Relaxed surfaces of Fe23B6 (Fm-3m)

Miller indices refer to the conventional cell with roughly a = 10.7 Å. A slab's termination, or an adsorbate's site, needn't be the most stable one. Unless it was free, the lattice is the bulk crystal's, which may come from another functional.

A (111) slab with NH added as an adsorbate (B12Fe46HN, net moment 103.6 μB), relaxed in RPBE with the first 39 atoms held:
60
Lattice="7.5638 0 0 -3.7819 6.5504 0 0 0 25.0303" pbc="T T F"
Fe -1.778 3.34 5.873
Fe 1.778 3.34 5.873
Fe 0 6.42 5.873
Fe 1.464 0.845 6.081
Fe 6.1 0.845 6.081
Fe 3.782 4.861 6.081
B 0 2.341 6.468
B -1.755 5.38 6.468
B 1.755 5.38 6.468
Fe 3.782 2.183 6.747
Fe 0 4.367 7.217
Fe 0 0 8.084
Fe -1.29 2.245 8.187
Fe 1.29 2.245 8.187
Fe -2.483 4.311 8.187
Fe 2.483 4.311 8.187
Fe -1.193 6.545 8.187
Fe 1.193 6.545 8.187
Fe 3.782 2.183 9.113
Fe 0 4.367 9.699
B 2.09 1.207 9.889
B 5.474 1.207 9.889
B 3.782 4.137 9.889
Fe 0 1.489 10.279
Fe -2.492 5.806 10.279
Fe 2.492 5.806 10.279
Fe 3.782 0.104 10.541
Fe 1.981 3.223 10.541
Fe 5.583 3.223 10.541
Fe 1.981 1.144 11.989
Fe 5.583 1.144 11.989
Fe 3.782 4.263 11.989
Fe 0 2.877 12.251
Fe -1.29 5.112 12.251
Fe 1.29 5.112 12.251
B 3.782 0.23 12.642
B 2.09 3.16 12.642
B 5.474 3.16 12.642
Fe 0 0 12.831
Fe 3.782 2.184 13.428
Fe 2.467 0.051 14.341
Fe 5.096 0.05 14.341
Fe 2.592 4.371 14.33
Fe 4.971 4.37 14.329
Fe 1.277 2.13 14.365
Fe 6.286 2.129 14.364
Fe 0 4.404 14.396
Fe 3.782 6.532 15.362
Fe 3.781 2.274 15.817
B -2.021 5.497 16.048
B 2.021 5.497 16.05
B 0 1.878 16.188
Fe -1.348 3.504 16.416
Fe 1.35 3.504 16.419
Fe 0 5.776 16.565
Fe 1.889 0.959 16.651
Fe 5.675 0.96 16.652
Fe 3.782 4.497 16.677
N 3.782 1.012 17.384
H 3.781 1.265 18.38

A (111) slab with NH2 added as an adsorbate (B12Fe46H2N, net moment 103.9 μB), relaxed in RPBE with the first 39 atoms held:
61
Lattice="7.5638 0 0 -3.7819 6.5504 0 0 0 25.0303" pbc="T T F"
Fe -1.778 3.34 5.873
Fe 1.778 3.34 5.873
Fe 0 6.42 5.873
Fe 1.464 0.845 6.081
Fe 6.1 0.845 6.081
Fe 3.782 4.861 6.081
B 0 2.341 6.468
B -1.755 5.38 6.468
B 1.755 5.38 6.468
Fe 3.782 2.183 6.747
Fe 0 4.367 7.217
Fe 0 0 8.084
Fe -1.29 2.245 8.187
Fe 1.29 2.245 8.187
Fe -2.483 4.311 8.187
Fe 2.483 4.311 8.187
Fe -1.193 6.545 8.187
Fe 1.193 6.545 8.187
Fe 3.782 2.183 9.113
Fe 0 4.367 9.699
B 2.09 1.207 9.889
B 5.474 1.207 9.889
B 3.782 4.137 9.889
Fe 0 1.489 10.279
Fe -2.492 5.806 10.279
Fe 2.492 5.806 10.279
Fe 3.782 0.104 10.541
Fe 1.981 3.223 10.541
Fe 5.583 3.223 10.541
Fe 1.981 1.144 11.989
Fe 5.583 1.144 11.989
Fe 3.782 4.263 11.989
Fe 0 2.877 12.251
Fe -1.29 5.112 12.251
Fe 1.29 5.112 12.251
B 3.782 0.23 12.642
B 2.09 3.16 12.642
B 5.474 3.16 12.642
Fe 0 0 12.831
Fe 3.785 2.183 13.403
Fe 5.078 0.068 14.346
Fe 1.28 2.127 14.335
Fe 2.593 4.377 14.314
Fe 4.979 4.385 14.337
Fe 2.491 0.063 14.364
Fe 6.268 2.127 14.355
Fe 0.005 4.412 14.496
Fe 7.55 0.009 15.303
Fe 3.779 2.204 15.74
B 1.989 5.511 15.991
B -0.026 2.002 16.073
B -1.993 5.534 16.061
Fe -1.472 3.507 16.449
Fe 1.462 3.497 16.423
Fe 1.762 1.031 16.631
Fe 3.768 4.506 16.601
Fe -0.003 6.095 16.626
Fe 5.771 0.997 16.744
N 4.608 0.401 18.261
H 4.096 1.109 18.784
H 1.23 6.286 18.924
